Relaxed structures from a DFT study of F on O's site in a stack of amorphous Al2O3 between Pt(111) electrodes

They can include metastable forms and reference structures, such as a clean host or a free molecule. Learned potentials proposed many of the starting structures, and made any amorphous part.

A periodic cell (Al58FO86Pt75), relaxed in r2SCAN:
220
Lattice="10.0476 0 0 0.3865 10.0402 0 0.6893 0.0438 27.5804" pbc="T T T"
Pt 5.798 3.062 0.026
Pt 8.66 3.847 0.029
Pt 10.163 9.206 0.038
Pt 7.857 1.131 0.093
Pt 0.48 1.798 0.111
Pt 3.086 2.495 0.077
Pt 1.26 4.489 0.051
Pt 6.609 5.79 0.06
Pt 2.007 7.185 0.059
Pt 4.658 7.847 0.158
Pt 8.169 5.369 2.243
Pt 6.558 0.007 2.254
Pt 4.694 2.022 2.323
Pt 7.409 2.703 2.304
Pt 5.433 4.681 2.272
Pt 6.206 7.371 2.307
Pt 8.908 8.059 2.26
Pt 9.32 0.673 2.39
Pt 1.982 1.343 2.409
Pt 10.112 3.357 2.384
Pt 2.741 4.01 2.387
Pt 0.801 6.043 2.356
Pt 3.484 6.675 2.387
Pt 1.575 8.719 2.381
Pt 4.251 9.392 2.378
Pt 6.996 4.216 4.539
Pt 7.744 6.906 4.488
Pt 8.513 9.586 4.548
Pt 3.506 0.906 4.612
Pt 6.241 1.542 4.569
Pt 8.96 2.226 4.617
Pt 4.294 3.578 4.571
Pt 9.668 4.927 4.576
Pt 2.307 5.614 4.62
Pt 5.031 6.257 4.564
Pt 10.417 7.624 4.6
Pt 5.82 8.922 4.577
Pt 0.81 0.253 4.675
Pt 1.568 2.927 4.725
Pt 3.079 8.286 4.665
Pt 6.564 5.81 6.727
Pt 5.049 0.449 6.839
Pt 7.774 1.121 6.829
Pt 5.839 3.117 6.798
Pt 8.54 3.76 6.81
Pt 3.842 5.152 6.811
Pt 9.25 6.507 6.797
Pt 7.354 8.517 6.787
Pt 3.132 2.469 6.896
Pt 1.145 4.522 6.908
Pt 1.88 7.192 6.919
Pt 4.646 7.83 6.851
Pt 10.083 9.214 6.872
Pt 0.494 1.818 7.046
Pt 2.707 9.847 6.989
Pt 8.071 5.34 9.003
Pt 6.202 7.326 9.035
Pt 8.886 8.135 9.039
Pt 4.597 2.042 9.093
Pt 5.381 4.668 9.053
Pt 3.48 6.737 9.109
Pt 4.246 9.444 9.141
Pt 6.558 0.054 9.215
Pt 9.188 0.775 9.182
Pt 7.267 2.702 9.204
Pt 9.948 3.416 9.24
Pt 2.684 4.078 9.181
Pt 0.729 6.113 9.178
Pt 1.55 8.87 9.315
Pt 1.863 1.51 9.52
O 6.546 7.251 11.081
Al 3.592 5.453 11.229
O 10.321 6.112 11.343
Al 6.462 8.975 11.325
Al 9.33 4.635 11.353
O 1.33 8.87 11.397
O 2.153 1.456 11.694
F 4.977 2.162 11.723
O 7.64 4.687 11.973
O 5.19 4.907 11.982
O 4.853 9.383 11.969
Al 1.355 7.247 12.101
Al 6.459 3.334 12.153
O 2.781 4.219 12.246
O 3.096 6.952 12.161
O 10.08 3.459 12.42
Al 6.599 6.167 12.447
Al 1.064 0.229 12.541
O 7.688 2.063 12.465
Al 3.893 0.952 12.663
O 7.62 9.151 12.655
Al 1.658 3.15 13.143
Al 4.079 8.156 13.137
Al 4.204 4.067 13.332
O 9.927 9.765 13.326
Al 7.129 0.689 13.442
O 5.493 7.109 13.528
Al 8.947 8.155 13.533
O 3.021 9.884 13.533
Al 9.053 2.56 13.601
O 8.053 6.571 13.593
O 0.719 7.416 13.768
O 5.462 0.814 13.933
O 3.361 2.334 13.925
O 5.751 3.372 13.855
O 0.778 1.691 13.991
O 3.897 5.214 14.562
O 8.797 3.876 14.747
O 8.147 1.357 14.811
O 1.489 4.091 14.759
O 3.495 7.78 14.867
Al 8.015 5.44 14.964
Al 2.235 0.897 15.072
Al 5.103 2.16 15.101
Al 1.774 7.942 15.122
Al 9.422 0.079 15.152
Al 4.974 6.639 15.222
O 8.662 8.695 15.224
O 1.439 9.608 15.515
O 6.417 5.474 15.731
Al 2.86 4.599 15.849
O 3.974 0.831 15.998
Al 10.188 4.182 15.972
O 9.291 5.793 16.139
O 5.912 8.086 16.117
O 6.349 2.727 16.464
O 4.056 3.339 16.455
Al 7.542 8.658 16.552
O 1.833 1.665 16.741
Al 7.919 1.974 16.849
O 4.097 5.887 16.805
O 1.462 7.255 16.755
O 9.098 0.536 16.886
Al 5.537 4.425 16.893
Al 5.04 9.474 16.872
O 1.577 4.53 17.119
O 9.469 2.978 17.171
Al 9.89 6.817 17.392
O 6.751 10.008 17.429
Al 3.379 2.018 17.533
Al 10.393 1.462 17.584
Al 3.014 6.981 17.63
O 8.611 8.01 17.819
O 3.767 8.575 17.754
O 4.295 0.672 18.543
O 5.834 4.832 18.635
O 7.626 1.947 18.718
O 10.028 5.835 18.809
Al 1.532 4.606 18.868
Al 6.148 0.949 19.043
O 2.929 2.913 19.026
O 2.598 6.054 19.071
O 10.399 1.194 19.319
Al 8.138 8.424 19.495
Al 3.911 9.201 19.462
Al 9.102 2.522 19.831
Al 5.791 6.259 19.829
O 7.471 6.816 19.854
O 2.199 8.671 19.947
Al 6.343 3.746 19.979
O 4.585 7.518 19.97
O 10.592 3.735 20.108
O 8.068 4.011 20.137
Al 8.879 5.582 20.11
O 5.424 2.281 20.18
O 7.03 9.695 20.203
O 9.418 9.088 20.434
Al 3.627 2.069 20.467
Al 0.922 9.849 20.484
Al 2.8 6.983 20.583
O 3.587 0.263 20.942
O 5.767 5.037 21.156
O 8.666 1.612 21.299
O 2.269 5.527 21.53
O 9.538 6.149 21.553
Al 7.754 0.085 21.659
Al 1.276 4.031 21.721
O 2.663 2.795 21.777
O 1.126 0.079 22.164
O 3.186 7.658 22.219
Al 3.154 9.405 22.279
O 10.024 3.444 22.808
O 8.658 8.855 22.837
Al 8.515 2.392 22.916
Al 6.157 5.203 22.889
Al 8.912 7.039 22.854
O 7.045 1.156 23.092
Al 2.904 6.057 23.145
O 7.133 6.713 23.178
O 7.419 3.947 23.341
Al 3.081 2.889 23.52
O 4.728 2.683 23.623
O 4.612 5.6 23.733
O 2.159 4.441 23.77
Al 1.085 0.529 23.983
O 9.368 1.193 24.048
O 3.317 9.884 23.962
O 9.87 6.648 24.23
Al 5.97 1.804 24.381
Al 10.768 3.583 24.426
Al 9.079 9.613 24.404
O 1.763 2.113 24.465
O 2.589 6.863 24.73
Al 6.896 7.404 24.831
O 10.784 9.132 24.821
Al 7.761 4.24 25.097
O 5.184 7.87 25.058
Al 0.97 7.396 25.275
Al 4.387 9.493 25.326
O 5.389 0.505 25.402
Al 4.194 6.367 25.382
O 7.967 8.674 25.395
O 9.434 3.902 25.47
O 6.789 2.867 25.569
O 7.109 5.805 25.555
Pt 4.542 5.21 27.501
Pt 10.123 6.586 27.527
Pt 8.142 8.563 27.538
Pt 3.433 9.901 27.545
Pt 5.749 0.5 27.557

A periodic cell (Al58FO86Pt75), relaxed in r2SCAN:
220
Lattice="10.0476 0 0 0.3865 10.0402 0 0.6893 0.0438 27.5804" pbc="T T T"
Pt 3.072 2.519 0.042
Pt 5.779 3.083 0.028
Pt 8.648 3.871 0.02
Pt 1.242 4.517 0.017
Pt 6.595 5.807 0.047
Pt 1.983 7.21 0.037
Pt 10.135 9.228 0.009
Pt 7.832 1.153 0.08
Pt 0.463 1.82 0.07
Pt 4.636 7.861 0.135
Pt 6.545 0.057 2.239
Pt 8.141 5.414 2.244
Pt 8.892 8.099 2.246
Pt 9.304 0.722 2.347
Pt 4.681 2.058 2.316
Pt 7.384 2.745 2.315
Pt 10.092 3.406 2.335
Pt 2.733 4.044 2.333
Pt 5.416 4.718 2.276
Pt 0.787 6.084 2.322
Pt 6.205 7.415 2.292
Pt 1.563 8.751 2.345
Pt 4.246 9.421 2.348
Pt 1.971 1.376 2.356
Pt 3.484 6.713 2.362
Pt 9.64 4.982 4.547
Pt 7.728 6.967 4.506
Pt 8.499 9.665 4.518
Pt 0.781 0.275 4.59
Pt 3.483 0.949 4.569
Pt 6.205 1.638 4.595
Pt 8.921 2.308 4.58
Pt 1.55 2.973 4.623
Pt 4.266 3.636 4.567
Pt 6.953 4.291 4.572
Pt 2.321 5.653 4.558
Pt 5.051 6.32 4.566
Pt 10.39 7.648 4.576
Pt 3.094 8.325 4.623
Pt 5.83 9.006 4.558
Pt 5.022 0.562 6.83
Pt 7.711 1.224 6.822
Pt 3.095 2.548 6.834
Pt 8.479 3.842 6.817
Pt 1.139 4.572 6.805
Pt 3.848 5.246 6.799
Pt 6.562 5.898 6.804
Pt 9.222 6.55 6.821
Pt 1.875 7.245 6.81
Pt 4.689 7.934 6.827
Pt 7.357 8.627 6.778
Pt 10.064 9.272 6.817
Pt 0.418 1.875 6.857
Pt 5.772 3.25 6.89
Pt 2.69 9.898 6.902
Pt 3.453 6.902 9.01
Pt 8.879 8.251 9.015
Pt 9.182 0.868 9.102
Pt 4.568 2.123 9.136
Pt 10.016 3.472 9.103
Pt 2.661 4.189 9.123
Pt 8.084 5.428 9.066
Pt 0.779 6.269 9.067
Pt 6.189 7.479 9.07
Pt 4.233 9.558 9.117
Pt 1.906 1.583 9.238
Pt 5.353 4.768 9.168
Pt 6.531 0.15 9.266
Pt 7.231 2.751 9.257
Pt 1.531 9.011 9.254
O 6.697 7.406 11.087
Al 9.865 4.647 11.231
Al 3.332 5.621 11.174
O 0.721 6.135 11.237
O 8.106 5.015 11.273
O 1.315 9.062 11.348
O 5.093 5.282 11.368
Al 6.503 9.1 11.407
Al 7.204 3.458 11.594
O 2.239 1.606 11.972
F 4.812 2.525 12.048
O 3.1 7.138 12.117
Al 1.392 7.477 12.094
O 4.935 9.504 12.125
O 2.96 4.322 12.336
Al 6.674 6.122 12.334
O 7.97 2.126 12.461
O 10.288 3.514 12.466
Al 1.119 0.315 12.606
Al 3.873 1.048 12.785
O 7.619 9.3 12.763
Al 4.696 4.211 12.878
O 6.51 4.331 13.024
Al 1.89 3.137 13.19
Al 4.123 8.178 13.165
O 9.978 9.792 13.352
Al 7.204 0.879 13.471
O 8.115 6.583 13.492
O 5.494 7.007 13.454
Al 8.941 8.211 13.542
O 3.02 9.784 13.597
Al 9.268 2.583 13.652
O 0.722 7.452 13.734
O 5.569 1.187 13.954
O 0.788 1.696 14.136
O 3.31 2.18 14.222
O 4.373 4.674 14.567
O 8.917 3.897 14.735
O 1.601 4.17 14.736
O 3.504 7.561 14.828
O 8.223 1.411 14.852
Al 8.069 5.429 14.867
Al 1.798 7.892 15.106
Al 9.47 0.084 15.175
Al 2.258 0.834 15.15
Al 5.09 6.537 15.16
O 8.699 8.699 15.24
Al 4.89 2.078 15.319
O 1.461 9.544 15.574
Al 3.009 4.453 15.782
O 6.551 5.503 15.78
O 3.986 0.644 16.039
Al 10.283 4.224 15.96
O 5.95 8.044 16.045
O 9.355 5.819 16.074
O 6.368 2.76 16.311
Al 7.571 8.616 16.55
O 4.072 3.198 16.646
O 4.113 5.781 16.67
O 1.501 7.207 16.747
O 1.86 1.57 16.839
Al 7.955 2.024 16.753
Al 5.591 4.406 16.837
O 9.083 0.536 16.907
Al 5.069 9.343 16.912
O 9.509 2.989 17.147
O 1.68 4.462 17.109
Al 9.92 6.803 17.37
O 6.734 9.896 17.495
Al 10.375 1.452 17.604
Al 3.044 6.864 17.575
Al 3.329 1.955 17.711
O 8.645 7.984 17.819
O 3.846 8.425 17.799
O 4.274 0.608 18.592
O 5.833 4.811 18.599
O 7.559 1.993 18.655
O 10.066 5.797 18.774
Al 1.562 4.558 18.861
Al 6.144 0.912 19.05
O 2.659 5.994 19.058
O 2.9 2.872 19.155
O 10.365 1.182 19.336
Al 8.141 8.407 19.485
Al 3.931 9.135 19.499
Al 9.092 2.519 19.825
Al 5.805 6.219 19.828
O 7.48 6.793 19.829
Al 6.357 3.698 19.921
O 2.208 8.642 19.945
O 4.603 7.473 20.046
O 10.582 3.719 20.105
O 8.074 4.006 20.109
Al 8.906 5.564 20.076
O 5.425 2.244 20.195
O 7.035 9.675 20.214
O 9.417 9.073 20.431
Al 0.924 9.819 20.478
Al 3.646 2.025 20.567
Al 2.81 6.934 20.577
O 3.6 0.213 20.988
O 5.778 4.982 21.129
O 8.618 1.617 21.285
O 2.277 5.473 21.523
O 9.551 6.153 21.519
Al 7.748 0.069 21.657
Al 1.276 3.986 21.713
O 2.642 2.746 21.84
O 1.109 0.062 22.162
O 3.129 7.624 22.226
Al 3.128 9.367 22.295
O 10.016 3.432 22.808
Al 8.916 7.024 22.828
O 8.652 8.838 22.829
Al 8.501 2.384 22.911
Al 6.151 5.18 22.858
O 7.041 1.131 23.107
Al 2.882 6.028 23.145
O 7.135 6.689 23.15
O 7.406 3.927 23.334
O 4.718 2.667 23.631
Al 3.068 2.877 23.574
O 4.607 5.585 23.708
O 2.151 4.431 23.804
Al 1.071 0.523 23.985
O 9.359 1.186 24.038
O 3.294 9.873 23.969
O 9.874 6.631 24.205
Al 5.967 1.794 24.384
Al 10.747 3.579 24.432
Al 9.061 9.609 24.391
O 1.739 2.103 24.5
O 2.589 6.853 24.729
Al 6.892 7.397 24.795
O 10.766 9.124 24.819
O 5.182 7.869 25.019
Al 7.738 4.239 25.087
Al 0.964 7.385 25.259
Al 4.379 9.482 25.319
O 5.375 0.501 25.403
Al 4.204 6.363 25.351
O 7.951 8.668 25.378
O 9.408 3.907 25.465
O 7.085 5.805 25.538
O 6.778 2.864 25.572
Pt 5.73 0.516 27.547
Pt 4.53 5.233 27.482
Pt 10.097 6.608 27.511
Pt 8.114 8.57 27.522
Pt 3.411 9.917 27.524
